Relaxed surfaces of Ba5Sc2Nb14O23F2 (I4/mmm)

Miller indices refer to the conventional cell with roughly a = 4.2 Å, c = 72.1 Å. A slab's termination, or an adsorbate's site, needn't be the most stable one. Unless it was free, the lattice is the bulk crystal's, which may come from another functional.

A (001) slab (5 Ba, 2 F, 14 Nb, 23 O and 2 Sc atoms), relaxed in r2SCAN:
46
Lattice="4.1881 0 0 0 4.1881 0 0 0 49.5098" pbc="T T F"
O 0 0 7.922
Ba 2.094 2.094 8.119
Sc 0 0 9.865
O 2.094 0 10.168
O 0 2.094 10.168
Ba 2.094 2.094 11.877
F 0 0 12.28
O 2.094 0 14.301
O 0 2.094 14.301
Nb 0 0 14.432
Nb 2.094 0 16.371
Nb 0 2.094 16.371
O 2.094 2.094 16.475
Nb 0 0 18.529
O 2.094 0 18.521
O 0 2.094 18.521
O 2.094 2.094 20.584
Nb 2.094 0 20.656
Nb 0 2.094 20.656
Nb 0 0 22.654
O 2.094 0 22.746
O 0 2.094 22.746
O 0 0 24.755
Ba 2.094 2.094 24.755
O 2.094 0 26.764
O 0 2.094 26.764
Nb 0 0 26.856
Nb 2.094 0 28.854
Nb 0 2.094 28.854
O 2.094 2.094 28.925
Nb 0 0 30.981
O 2.094 0 30.989
O 0 2.094 30.989
O 2.094 2.094 33.035
Nb 2.094 0 33.138
Nb 0 2.094 33.138
Nb 0 0 35.077
O 2.094 0 35.208
O 0 2.094 35.208
F 0 0 37.23
Ba 2.094 2.094 37.633
O 2.094 0 39.342
O 0 2.094 39.342
Sc 0 0 39.645
Ba 2.094 2.094 41.391
O 0 0 41.588

A (101) slab (15 Ba, 6 F, 42 Nb, 69 O and 6 Sc atoms), relaxed in r2SCAN with the first 52 atoms held:
138
Lattice="4.1881 0 0 -2.0941 36.1812 0 0 0 28.2223" pbc="T T F"
O 2.094 18.87 11.828
Sc 2.094 20.85 11.943
O 0 21.15 11.96
F 2.094 23.238 12.081
O 0 25.26 12.198
Nb 2.094 25.389 12.206
Nb 0 27.325 12.318
O 0 29.473 12.443
Nb 2.094 29.479 12.443
Nb 0 31.605 12.566
Nb 2.094 33.598 12.682
O 0 33.691 12.687
O 2.094 35.696 12.803
O 2.094 1.521 12.92
Nb 0 1.614 12.925
Nb 2.094 3.607 13.041
Nb 0 5.733 13.164
O 2.094 5.739 13.164
Nb 2.094 7.887 13.289
Nb 0 9.822 13.401
O 2.094 9.952 13.408
F 0 11.974 13.526
O 2.094 14.061 13.647
Sc 0 14.362 13.664
O 0 16.342 13.779
Ba 0 18.964 13.931
O 2.094 21.029 14.051
Ba 0 22.72 14.149
O 2.094 25.139 14.289
Nb 2.094 27.204 14.409
O 0 27.307 14.415
O 2.094 29.351 14.533
O 0 31.412 14.653
Nb 2.094 31.484 14.657
O 2.094 33.569 14.778
Ba 0 35.575 14.894
O 0 1.4 15.01
Nb 0 3.485 15.131
O 2.094 3.558 15.135
O 0 5.618 15.255
O 2.094 7.662 15.373
Nb 0 7.766 15.379
O 0 9.83 15.499
Ba 2.094 12.249 15.639
O 0 13.94 15.737
Ba 2.094 16.005 15.857
O 2.094 18.627 16.009
Sc 2.094 20.607 16.124
O 0 20.908 16.141
F 2.094 22.995 16.262
O 0 25.018 16.379
Nb 2.094 25.147 16.387
O 0 25.715 7.729
O 0 29.804 7.826
F 2.094 23.648 8.062
Nb 2.094 25.739 8.119
Nb 0 27.709 8.197
Nb 2.094 29.761 8.255
Nb 0 31.852 8.426
O 0 33.919 8.355
O 2.094 5.953 8.543
O 2.094 1.802 8.589
Nb 2.094 33.88 8.567
O 2.094 35.936 8.727
Nb 0 1.815 8.805
Nb 2.094 3.848 8.9
O 2.094 10.031 8.924
Nb 0 5.942 8.973
Nb 2.094 7.996 9.147
Nb 0 9.962 9.285
F 0 12.079 9.432
O 2.094 14.412 9.545
Sc 0 14.724 9.644
Ba 0 22.788 9.797
O 2.094 21.105 9.886
O 0 16.635 10.024
Ba 0 19.121 9.95
O 2.094 25.419 10.058
Nb 2.094 27.507 10.144
O 0 27.611 10.218
O 2.094 29.63 10.292
O 0 31.66 10.438
Nb 2.094 31.75 10.378
O 2.094 33.834 10.561
Ba 0 35.822 10.672
O 0 1.631 10.791
Nb 0 3.722 10.851
O 2.094 3.802 10.921
O 0 5.841 11.01
Nb 0 7.969 11.101
O 2.094 7.856 11.167
O 0 10.055 11.254
Ba 2.094 12.502 11.326
O 0 14.153 11.567
Ba 2.094 16.247 11.717
Nb 0 27.086 16.573
O 0 29.232 16.575
Nb 2.094 29.232 16.731
Nb 0 31.341 16.834
O 0 33.446 16.847
Nb 2.094 33.322 16.928
O 2.094 1.281 17.078
O 2.094 35.446 17.094
Nb 0 1.393 17.172
Nb 2.094 3.372 17.309
O 2.094 5.501 17.299
Nb 0 5.485 17.45
Nb 2.094 7.626 17.549
Nb 0 9.548 17.627
O 2.094 9.72 17.564
F 0 11.741 17.714
O 2.094 13.805 17.849
Sc 0 14.032 17.862
Ba 0 18.689 18.033
O 0 16.031 18.073
O 2.094 20.911 18.249
Ba 0 22.61 18.294
O 2.094 24.923 18.389
Nb 2.094 26.94 18.483
O 0 26.99 18.599
O 2.094 29.098 18.723
Nb 2.094 31.223 18.755
O 0 31.214 18.864
O 2.094 33.287 18.937
Ba 0 35.336 18.927
O 0 1.195 19.174
Nb 0 3.259 19.229
O 2.094 3.263 19.34
O 0 5.377 19.449
Nb 0 7.524 19.471
O 2.094 7.48 19.577
O 0 9.566 19.62
Ba 2.094 11.884 19.688
O 2.094 18.325 19.718
Ba 2.094 15.743 19.824
O 0 13.597 19.908
Sc 2.094 20.216 20.105
O 0 20.68 20.27

A (103) slab (15 Ba, 6 F, 42 Nb, 69 O and 6 Sc atoms), relaxed in r2SCAN with the first 64 atoms held:
138
Lattice="4.1881 0 0 -2.0941 36.6628 0 0 0 30.0452" pbc="T T F"
O 0 12.561 12.188
Nb 2.094 25.889 12.381
O 0 25.992 12.398
Nb 2.094 1.885 12.457
Ba 2.094 14.599 12.542
O 2.094 28.009 12.749
Nb 0 3.983 12.822
O 2.094 3.989 12.823
O 2.094 17.187 12.992
O 0 30.042 13.103
Nb 2.094 30.113 13.115
Nb 2.094 6.109 13.191
Sc 2.094 19.14 13.332
O 0 19.437 13.384
Nb 0 8.019 13.523
O 2.094 8.146 13.546
O 2.094 32.172 13.473
F 2.094 21.497 13.742
Ba 0 34.151 13.817
F 0 10.142 13.893
O 0 23.493 14.089
Nb 2.094 23.62 14.111
O 2.094 36.131 14.162
O 2.094 12.202 14.251
Sc 0 12.499 14.303
Nb 0 25.531 14.444
Nb 0 1.526 14.52
O 2.094 1.597 14.532
O 0 14.453 14.642
O 0 27.65 14.812
Nb 2.094 27.656 14.813
O 0 3.63 14.886
Ba 0 17.04 15.093
O 2.094 5.648 15.237
Nb 0 29.755 15.178
Nb 0 5.75 15.254
O 2.094 19.078 15.447
Nb 2.094 31.721 15.52
O 0 31.813 15.536
O 0 7.788 15.609
Ba 0 20.747 15.737
O 2.094 33.792 15.881
Ba 2.094 10.174 16.024
O 2.094 23.134 16.152
O 0 35.772 16.225
Nb 2.094 35.863 16.241
O 0 11.843 16.314
Nb 2.094 25.172 16.507
O 0 25.274 16.525
Nb 2.094 1.167 16.583
Ba 2.094 13.881 16.669
Nb 0 3.265 16.948
O 2.094 3.272 16.949
O 2.094 27.291 16.875
O 2.094 16.469 17.119
O 0 29.325 17.229
Nb 2.094 29.396 17.241
Nb 2.094 5.391 17.317
Sc 2.094 18.423 17.458
O 0 18.719 17.51
Nb 0 7.301 17.65
O 2.094 31.454 17.599
O 2.094 7.429 17.672
F 2.094 20.779 17.868
O 2.094 24.824 8.09
O 0 26.798 8.296
Nb 2.094 26.811 8.376
O 2.094 28.852 8.62
O 0 30.887 8.979
Nb 2.094 30.896 9.097
O 2.094 32.92 9.379
Ba 0 34.885 9.839
F 2.094 22.237 9.873
Nb 2.094 24.308 9.885
O 0 24.243 10.046
O 0 0.237 10.085
O 2.094 12.828 10.165
Sc 0 13.324 10.346
Nb 0 26.298 10.262
O 2.094 2.274 10.437
Nb 0 2.264 10.534
Nb 2.094 28.4 10.62
O 0 4.345 10.825
O 0 28.405 10.75
O 0 15.155 10.883
Nb 0 30.518 10.972
Ba 0 17.753 11.134
O 2.094 6.412 11.167
Nb 0 6.444 11.275
O 2.094 19.583 11.328
Nb 2.094 32.459 11.354
Ba 0 21.453 11.466
O 0 32.563 11.457
O 0 8.451 11.565
O 2.094 34.541 11.673
Ba 2.094 10.78 11.918
O 2.094 23.857 12.084
O 0 36.474 12.139
Nb 2.094 36.618 12.073
Ba 0 33.421 17.977
F 0 9.444 18.111
Nb 2.094 23.087 18.185
O 2.094 35.387 18.318
O 2.094 11.495 18.418
Sc 0 11.727 18.439
Nb 0 24.926 18.519
O 0 22.847 18.576
Nb 0 0.773 18.737
O 2.094 0.869 18.688
O 0 13.727 18.733
Nb 2.094 26.962 18.885
O 0 2.874 19.064
Ba 0 16.25 19.111
Nb 0 29.032 19.219
O 0 26.899 19.292
O 2.094 4.873 19.368
Nb 0 4.969 19.451
O 2.094 18.505 19.605
Nb 2.094 31.045 19.551
Ba 0 20.024 19.75
O 0 31.041 19.735
O 0 7.034 19.779
O 2.094 33.075 19.892
Ba 2.094 9.515 20.349
Nb 2.094 35.109 20.292
O 0 11.335 20.476
O 0 35.046 20.495
Ba 2.094 13.177 20.592
Nb 2.094 0.447 20.666
O 2.094 15.778 20.769
Nb 0 2.51 21.071
Nb 2.094 4.544 21.365
Sc 2.094 17.582 21.379
O 2.094 2.419 21.488
O 0 18.052 21.575
Nb 0 6.475 21.674
F 0 8.577 21.948
O 2.094 6.482 22.045

A (101) slab (15 Ba, 6 F, 42 Nb, 69 O and 6 Sc atoms), relaxed in r2SCAN with the first 51 atoms held:
138
Lattice="4.1881 0 0 -2.0941 36.1812 0 0 0 28.2031" pbc="T T F"
O 2.094 21.271 11.843
Ba 0 22.963 11.941
O 2.094 25.381 12.081
Nb 2.094 27.446 12.201
O 0 27.549 12.207
O 2.094 29.594 12.325
O 0 31.654 12.445
Nb 2.094 31.726 12.449
O 2.094 33.812 12.57
Ba 0 35.818 12.686
O 0 1.642 12.802
Nb 0 3.728 12.923
O 2.094 3.8 12.928
O 0 5.86 13.047
O 2.094 7.905 13.166
Nb 0 8.008 13.171
O 0 10.073 13.291
Ba 2.094 12.491 13.431
O 0 14.183 13.529
Ba 2.094 16.248 13.649
O 2.094 18.87 13.801
Sc 2.094 20.85 13.916
O 0 21.15 13.933
F 2.094 23.238 14.054
O 0 25.26 14.172
Nb 2.094 25.389 14.179
Nb 0 27.325 14.291
O 0 29.473 14.416
Nb 2.094 29.479 14.416
Nb 0 31.605 14.54
Nb 2.094 33.598 14.655
O 0 33.691 14.66
O 2.094 35.696 14.777
O 2.094 1.521 14.893
Nb 0 1.614 14.898
Nb 2.094 3.607 15.014
Nb 0 5.733 15.137
O 2.094 5.739 15.138
Nb 2.094 7.887 15.262
Nb 0 9.822 15.374
O 2.094 9.952 15.382
F 0 11.974 15.499
O 2.094 14.061 15.62
Sc 0 14.362 15.637
O 0 16.342 15.752
Ba 0 18.964 15.904
O 2.094 21.029 16.024
Ba 0 22.72 16.122
O 2.094 25.139 16.262
Nb 2.094 27.204 16.382
O 0 27.307 16.388
O 0 27.88 8.039
O 2.094 25.894 8.05
Nb 2.094 27.901 8.124
O 2.094 29.954 8.126
O 0 32.02 8.251
Nb 2.094 32.041 8.369
O 2.094 34.085 8.418
O 0 1.922 8.646
Ba 0 36.082 8.649
O 2.094 3.993 8.716
Nb 0 3.981 8.825
O 0 6.101 8.852
O 2.094 8.201 8.97
Nb 0 8.24 9.078
O 0 10.271 9.164
Ba 2.094 12.642 9.349
O 0 14.287 9.343
Ba 2.094 16.515 9.665
O 0 21.235 9.846
Sc 2.094 20.968 9.874
Nb 2.094 25.552 9.884
O 2.094 18.983 10.017
F 2.094 23.472 10.037
O 0 25.542 10.046
Nb 0 27.6 10.046
Nb 2.094 29.739 10.165
O 0 29.757 10.294
Nb 0 31.882 10.273
Nb 2.094 33.854 10.431
O 0 33.969 10.521
O 2.094 35.964 10.511
O 2.094 1.768 10.735
Nb 0 1.895 10.661
Nb 2.094 3.871 10.747
Nb 0 5.98 10.852
O 2.094 5.979 11.005
Nb 2.094 8.118 10.999
Nb 0 10.039 11.141
O 2.094 10.193 11.228
F 0 12.209 11.321
O 2.094 14.273 11.425
Sc 0 14.522 11.41
O 0 16.516 11.445
Ba 0 19.193 11.706
O 2.094 29.347 16.549
O 0 31.4 16.656
Nb 2.094 31.475 16.732
O 2.094 33.567 16.787
Ba 0 35.568 16.911
O 0 1.385 17.019
O 2.094 3.557 17.143
Nb 0 3.47 17.203
O 0 5.598 17.289
O 2.094 7.618 17.369
Nb 0 7.724 17.447
O 0 9.818 17.532
Ba 2.094 12.224 17.734
O 0 13.937 17.705
Ba 2.094 15.996 17.773
O 2.094 18.696 18.13
Sc 2.094 20.679 18.102
O 0 20.93 18.128
F 2.094 23.074 18.242
Nb 2.094 25.343 18.298
Nb 0 27.185 18.414
Nb 2.094 29.234 18.578
O 0 25.121 18.695
Nb 0 31.34 18.68
Nb 2.094 33.386 18.771
O 2.094 35.454 18.845
Nb 0 1.333 19.011
O 0 29.221 18.989
O 0 33.392 18.992
O 2.094 1.298 19.222
Nb 2.094 3.368 19.156
Nb 0 5.462 19.322
Nb 2.094 7.529 19.393
Nb 0 9.494 19.48
O 0 16.23 19.52
F 0 11.647 19.566
O 2.094 5.425 19.744
O 2.094 13.971 19.732
Sc 0 14.258 19.666
O 2.094 9.532 19.839
Ba 0 18.638 19.864
Ba 0 22.45 20.147
O 2.094 20.962 20.196

A (105) slab (15 Ba, 6 F, 42 Nb, 69 O and 6 Sc atoms), relaxed in r2SCAN with the first 65 atoms held:
138
Lattice="4.1881 0 0 -2.0941 37.6075 0 0 0 29.6661" pbc="T T F"
O 2.094 14.423 12.152
Nb 2.094 29.758 12.237
F 0 7.322 12.274
O 0 29.848 12.262
O 0 0.741 12.546
Nb 2.094 23.14 12.498
O 0 23.24 12.527
Sc 2.094 16.328 12.704
O 0 16.617 12.788
O 2.094 31.777 12.822
O 2.094 9.33 12.856
Sc 0 9.62 12.94
O 2.094 2.707 13.116
Nb 0 2.807 13.145
O 2.094 25.206 13.097
F 2.094 18.625 13.37
O 0 33.707 13.381
Nb 2.094 33.796 13.407
O 0 11.524 13.492
O 0 4.794 13.721
O 0 27.189 13.672
Nb 2.094 27.258 13.692
O 0 20.571 13.934
Nb 2.094 20.695 13.97
Nb 0 35.713 13.963
Ba 0 14.047 14.223
O 2.094 29.265 14.274
Ba 2.094 7.12 14.395
Nb 0 22.557 14.51
Nb 0 0.151 14.556
O 2.094 0.158 14.557
O 2.094 16.034 14.799
Ba 0 31.194 14.833
O 0 8.747 14.867
O 0 24.623 15.109
Nb 2.094 24.63 15.11
Nb 2.094 2.224 15.156
Ba 0 17.661 15.271
Ba 2.094 10.734 15.443
O 2.094 33.124 15.392
Nb 0 4.086 15.696
O 2.094 4.211 15.732
Nb 0 26.675 15.703
O 2.094 19.988 15.945
Nb 2.094 35.13 15.974
O 0 35.2 15.994
O 2.094 13.257 16.174
F 0 6.156 16.296
Nb 2.094 28.592 16.259
O 0 28.682 16.285
Nb 2.094 21.974 16.521
O 0 22.074 16.55
O 2.094 37.182 16.569
Sc 2.094 15.162 16.726
O 0 15.451 16.81
O 2.094 30.611 16.844
O 2.094 8.164 16.878
Sc 0 8.454 16.962
O 2.094 1.541 17.139
O 2.094 24.04 17.12
Nb 0 1.641 17.168
F 2.094 17.459 17.392
O 0 32.541 17.404
Nb 2.094 32.63 17.43
O 0 10.358 17.514
O 2.094 22.516 8.067
O 0 24.469 8.527
Nb 2.094 24.428 8.599
O 2.094 10.448 8.886
Sc 0 10.901 9.124
O 2.094 26.479 9.084
O 0 35.094 9.114
Nb 2.094 35.18 9.458
F 2.094 19.783 9.593
O 0 28.48 9.666
Nb 2.094 21.867 9.843
Nb 2.094 28.444 9.781
O 0 12.623 9.922
O 0 21.757 10.002
Nb 0 36.959 10.014
O 2.094 1.456 10.191
O 2.094 30.448 10.312
Ba 0 15.256 10.358
Nb 0 23.776 10.429
Ba 2.094 8.298 10.474
Nb 0 1.328 10.588
O 2.094 16.963 10.75
O 0 9.784 10.796
Ba 0 32.186 10.884
Nb 2.094 25.836 11.013
Ba 0 18.906 11.103
Nb 2.094 3.314 11.18
O 0 25.805 11.151
O 2.094 34.264 11.265
O 2.094 5.384 11.374
Ba 2.094 11.977 11.501
Nb 0 27.872 11.602
Nb 0 5.086 11.719
Nb 2.094 36.317 11.857
O 2.094 21.146 11.98
O 0 36.415 11.97
O 0 3.637 17.684
O 0 25.975 17.693
Nb 2.094 26.042 17.786
Nb 2.094 19.695 17.952
Nb 0 34.53 18.058
Ba 0 12.805 18.165
O 0 19.398 18.305
O 2.094 28.034 18.326
Nb 0 21.464 18.475
O 0 36.606 18.517
Ba 2.094 5.886 18.554
Nb 2.094 36.581 18.648
O 0 7.823 18.915
O 2.094 14.997 18.87
Nb 2.094 23.453 19.107
Nb 2.094 1.031 19.241
Ba 0 16.484 19.191
Ba 0 30.297 19.238
Ba 2.094 9.528 19.31
O 2.094 32.044 19.37
O 0 23.274 19.532
Nb 0 25.386 19.616
O 2.094 3.052 19.657
O 2.094 12.159 19.744
Nb 0 2.944 19.824
Nb 2.094 33.999 19.885
O 0 33.954 20
F 0 5.024 20.065
Nb 2.094 27.429 20.229
Sc 2.094 13.882 20.542
O 0 27.185 20.584
O 2.094 35.958 20.592
O 2.094 29.226 20.656
O 0 14.335 20.78
O 2.094 0.348 21.143
Nb 0 0.379 21.066
O 0 2.303 21.593

A (114) slab (20 Ba, 8 F, 56 Nb, 92 O and 8 Sc atoms), relaxed in r2SCAN with the first 77 atoms held:
184
Lattice="5.9229 0 0 2.9615 36.6029 0 0 0 28.8408" pbc="T T F"
O 5.923 31.529 12.173
Sc 2.961 14.197 12.332
O 1.481 5.433 12.396
O 4.442 5.433 12.396
Nb 2.961 33.57 12.508
Ba 5.923 15.941 12.618
O 4.442 25.089 12.618
O 7.404 25.089 12.618
Nb 1.481 7.556 12.744
Nb 4.442 7.556 12.744
O 2.961 16.154 12.653
O 2.961 35.645 12.848
Ba 5.923 35.645 12.848
O 5.923 18.533 13.043
Nb 4.442 27.13 12.953
Nb 7.404 27.13 12.953
O 1.481 9.597 13.079
O 4.442 9.597 13.079
Ba 2.961 18.745 13.078
Nb 5.923 1.116 13.188
O 4.442 29.253 13.301
O 7.404 29.253 13.301
Sc 5.923 20.49 13.364
O 2.961 3.157 13.523
Nb 4.442 31.361 13.646
Nb 7.404 31.361 13.646
O 1.481 13.66 13.745
O 4.442 13.66 13.745
Ba 2.961 22.458 13.687
F 5.923 22.85 13.751
Nb 5.923 5.187 13.856
O 4.442 33.422 13.984
O 7.404 33.422 13.984
Nb 5.923 24.977 14.1
O 2.961 7.214 14.188
O 2.961 26.992 14.431
Nb 5.923 9.23 14.519
O 1.481 0.785 14.635
O 4.442 0.785 14.635
Nb 5.923 29.02 14.763
F 5.923 11.357 14.868
Ba 2.961 11.748 14.932
O 4.442 20.547 14.874
O 7.404 20.547 14.874
Nb 1.481 2.846 14.973
Nb 4.442 2.846 14.973
O 2.961 31.05 15.096
O 1.481 4.954 15.318
O 4.442 4.954 15.318
Sc 5.923 13.717 15.255
Nb 5.923 33.091 15.431
Ba 2.961 15.461 15.541
O 4.442 24.609 15.54
O 7.404 24.609 15.54
O 5.923 15.674 15.576
Nb 1.481 7.077 15.666
Nb 4.442 7.077 15.666
Ba 2.961 35.165 15.771
O 5.923 35.165 15.771
Nb 4.442 26.651 15.875
Nb 7.404 26.651 15.875
O 1.481 9.118 16.001
O 4.442 9.118 16.001
O 2.961 18.053 15.966
Ba 5.923 18.266 16.001
Nb 2.961 0.637 16.111
O 4.442 28.774 16.223
O 7.404 28.774 16.223
Sc 2.961 20.01 16.287
O 5.923 2.678 16.446
Ba 5.923 21.979 16.61
Nb 4.442 30.882 16.569
Nb 7.404 30.882 16.569
O 1.481 13.181 16.667
O 4.442 13.181 16.667
F 2.961 22.371 16.674
Nb 2.961 4.708 16.779
Nb 5.92 6.297 8.173
O 4.177 14.621 8.304
O 2.959 27.899 8.712
O 1.469 1.853 8.837
O 4.456 1.855 8.838
Nb 5.945 9.927 8.767
F 6.005 12.095 8.801
Nb 1.531 3.769 9.115
Nb 4.393 3.771 9.114
Ba 3.055 12.661 9.114
O 1.501 5.947 9.413
O 4.422 5.953 9.418
O 4.739 21.357 9.425
Sc 5.704 14.682 9.52
Ba 2.956 16.519 9.744
O 5.924 36.041 9.663
Ba 2.961 36.494 9.706
Nb 1.441 7.992 9.836
Nb 4.488 8.003 9.834
O 4.427 25.653 9.85
O 7.406 25.654 9.838
Nb 5.923 34.141 9.943
O 5.84 16.568 9.988
Nb 4.338 27.588 10.015
Nb 7.501 27.594 10.014
O 1.503 10.052 10.102
O 4.428 10.072 10.083
Nb 2.962 1.644 10.174
Ba 5.966 19.237 10.221
O 2.931 19.003 10.334
O 4.42 29.754 10.35
O 7.425 29.756 10.35
Sc 3.184 20.966 10.545
O 5.923 3.708 10.597
O 1.57 14.108 10.623
Ba 5.851 23.203 10.585
Nb 4.479 31.656 10.705
Nb 7.367 31.658 10.706
F 2.934 23.287 10.835
Nb 2.962 5.633 10.907
O 4.518 13.996 10.957
O 4.403 33.878 11.04
O 7.442 33.879 11.041
Nb 2.945 25.44 11.123
O 5.923 7.68 11.294
O 5.921 27.488 11.522
Nb 2.964 9.677 11.607
O 1.467 1.251 11.679
O 4.457 1.251 11.679
O 7.298 21.089 11.803
Nb 2.961 29.481 11.817
F 2.944 11.803 11.946
Nb 1.51 3.334 12.001
Nb 4.413 3.334 12.001
Ba 5.959 12.17 12.076
O 4.342 20.963 12.135
O 4.447 32.957 16.91
O 7.399 32.957 16.91
Nb 2.961 24.517 16.995
O 5.926 6.733 17.086
O 5.924 26.538 17.317
Nb 2.992 8.767 17.508
O 1.526 0.316 17.563
O 4.397 0.314 17.563
O 7.344 20.163 17.68
Nb 2.961 28.576 17.723
F 3.047 10.925 17.833
Nb 1.553 2.536 17.983
Nb 4.369 2.531 17.983
O 4.372 20.085 18.009
O 5.923 30.546 18.013
Ba 6.035 11.004 18.076
Sc 2.739 13.225 18.139
O 1.484 4.496 18.187
O 4.442 4.49 18.186
O 3.005 15.193 18.317
Ba 5.886 14.947 18.399
Nb 2.961 32.538 18.426
O 4.407 24.145 18.537
Nb 1.593 6.608 18.589
Nb 4.338 6.592 18.591
O 6.006 17.606 18.641
O 7.431 24.126 18.554
Nb 2.962 36.568 18.616
O 4.45 8.539 18.783
O 1.502 8.555 18.766
Nb 4.484 26.201 18.764
Nb 7.357 26.19 18.767
Ba 2.976 17.667 18.877
Ba 5.923 34.27 18.916
O 2.961 34.721 18.989
Sc 6.149 19.485 19.119
O 4.436 28.243 19.204
O 7.411 28.237 19.202
O 2.961 2.22 19.275
O 1.202 12.834 19.296
Ba 2.876 21.522 19.523
Nb 4.361 30.397 19.56
Nb 7.485 30.395 19.56
O 4.453 32.358 19.722
O 7.393 32.356 19.721
F 5.863 22.104 19.8
O 2.963 6.294 19.897
Nb 5.905 24.275 19.854
O 1.748 19.567 20.335
Nb 5.925 27.749 20.457
O 2.961 30.099 20.868

A (116) slab (20 Ba, 8 F, 56 Nb, 92 O and 8 Sc atoms), relaxed in r2SCAN with the first 76 atoms held:
184
Lattice="5.9229 0 0 0 37.1971 0 0 0 28.6048" pbc="T T F"
Sc 2.961 19.219 12.078
Nb 1.481 25.871 12.189
Nb 4.442 25.871 12.189
Nb 1.481 1.504 12.295
Nb 4.442 1.504 12.295
Nb 2.961 7.904 12.344
Nb 0 32.327 12.252
Ba 0 21.157 12.554
F 2.961 21.542 12.649
O 1.481 27.96 12.703
O 4.442 27.96 12.703
O 1.481 3.578 12.805
O 4.442 3.578 12.805
O 0 34.368 12.754
Ba 2.961 34.368 12.754
F 2.961 9.997 12.859
Ba 0 10.382 12.954
Nb 2.961 23.635 13.164
Nb 1.481 30.035 13.213
Nb 4.442 30.035 13.213
Nb 1.481 5.667 13.319
Nb 4.442 5.667 13.319
Nb 0 36.409 13.256
Sc 2.961 12.319 13.43
O 1.481 19.158 13.587
O 4.442 19.158 13.587
O 2.961 1.22 13.75
O 0 25.618 13.651
O 1.481 32.063 13.712
O 4.442 32.063 13.712
O 1.481 7.676 13.813
O 4.442 7.676 13.813
Ba 0 14.036 13.852
O 2.961 14.245 13.904
Nb 2.961 27.613 14.142
Nb 0 3.218 14.241
O 0 16.586 14.48
Ba 2.961 16.796 14.531
O 1.481 23.155 14.571
O 4.442 23.155 14.571
O 0 29.611 14.634
O 2.961 5.213 14.732
O 1.481 35.965 14.672
O 4.442 35.965 14.672
O 1.481 11.673 14.796
O 4.442 11.673 14.796
Sc 0 18.512 14.953
Nb 1.481 25.164 15.065
Nb 4.442 25.164 15.065
Nb 2.961 31.619 15.128
Nb 1.481 0.797 15.171
Nb 4.442 0.797 15.171
Nb 0 7.196 15.22
Ba 2.961 20.449 15.43
F 0 20.835 15.525
O 1.481 27.253 15.578
O 4.442 27.253 15.578
Ba 0 33.66 15.63
O 2.961 33.66 15.63
O 1.481 2.871 15.681
O 4.442 2.871 15.681
F 0 9.289 15.735
Ba 2.961 9.675 15.829
Nb 0 22.928 16.039
Nb 1.481 29.327 16.089
Nb 4.442 29.327 16.089
Nb 2.961 35.702 16.132
Nb 1.481 4.96 16.195
Nb 4.442 4.96 16.195
Sc 0 11.612 16.306
O 1.481 18.451 16.463
O 4.442 18.451 16.463
O 2.961 24.911 16.527
O 0 0.513 16.626
O 1.481 31.356 16.588
O 4.442 31.356 16.588
O 0 26.998 8.034
Nb 5.919 4.763 8.676
O 1.467 0.294 8.997
O 4.456 0.297 8.997
O 1.451 24.678 9.011
O 4.472 24.678 9.011
Nb 1.386 26.586 9.302
Nb 4.537 26.587 9.302
Nb 1.527 2.182 9.423
Nb 4.396 2.185 9.423
O 4.2 13.082 9.427
Nb 0.019 8.349 9.538
O 2.96 35.031 9.62
Ba 2.954 21.483 9.724
Nb 2.962 33.113 9.744
Ba 5.922 35.463 9.701
F 0.062 10.5 9.758
O 1.462 28.71 9.81
O 4.461 28.71 9.81
O 1.499 4.331 9.885
O 4.423 4.338 9.891
F 0.006 22.294 9.862
Ba 3.06 11.097 10.081
Nb 0 24.28 10.237
Nb 1.526 30.574 10.315
Nb 4.397 30.575 10.315
Nb 2.961 37.183 10.308
Nb 1.445 6.341 10.463
Nb 4.483 6.354 10.463
Sc 5.709 13.094 10.659
O 2.962 26.343 10.797
O 1.439 32.762 10.811
O 4.486 32.763 10.811
O 0 1.997 10.895
O 1.499 8.377 10.882
O 4.427 8.4 10.865
O 1.528 19.883 10.852
O 4.39 19.893 10.853
Ba 2.904 14.905 11.051
Nb 2.961 3.894 11.343
O 0.008 14.912 11.261
Nb 0 28.3 11.253
Ba 5.9 17.769 11.47
O 1.546 12.353 11.748
O 1.486 23.86 11.772
O 4.437 23.86 11.771
O 2.962 30.367 11.784
O 1.469 36.659 11.775
O 4.454 36.66 11.774
O 5.922 5.911 11.885
O 2.998 17.185 11.9
O 4.507 12.296 12.05
O 1.477 7.003 16.62
O 4.442 6.998 16.609
Ba 2.98 13.326 16.647
O 5.89 13.556 16.8
Nb 0 26.927 17.057
Nb 2.963 2.541 17.159
Ba 0.002 16.085 17.207
O 1.602 11.126 17.493
O 2.936 15.941 17.522
O 2.961 28.873 17.502
O 0.003 4.532 17.585
O 1.43 22.412 17.556
O 4.494 22.413 17.555
O 1.528 35.278 17.56
O 4.395 35.278 17.559
O 4.564 10.93 17.831
Sc 2.959 17.922 17.849
Nb 1.52 24.453 17.923
Nb 4.403 24.454 17.923
Nb 2.979 6.519 18.113
Nb 0 30.821 18.072
Nb 1.554 0.264 18.151
Nb 4.369 0.262 18.15
Ba 5.922 19.846 18.156
F 2.97 20.258 18.384
O 1.482 2.21 18.526
O 4.444 2.209 18.525
O 1.473 26.467 18.504
O 4.45 26.467 18.504
F 2.98 8.686 18.576
Nb 0 34.839 18.575
Ba 2.961 32.508 18.693
O -0.001 32.967 18.795
Ba 0.08 8.608 18.884
Nb 2.963 22.47 18.863
Nb 1.399 28.593 19.03
Nb 4.523 28.594 19.031
Nb 1.599 4.293 19.067
Nb 4.336 4.289 19.067
Sc 2.747 10.928 19.057
O 1.492 30.538 19.348
O 4.431 30.538 19.348
O 1.5 6.242 19.368
O 4.443 6.243 19.375
O 3.005 12.911 19.421
O 1.463 17.815 19.388
O 4.459 17.763 19.382
O 2.962 37.049 19.415
Ba 5.888 12.582 19.515
Nb 2.961 25.891 19.719
Ba 2.947 15.281 19.995
O 1.192 10.473 20.153
O 0.062 15.303 20.26
O 0 28.197 20.313
O 2.967 3.92 20.366
Sc 0.009 17.186 20.426
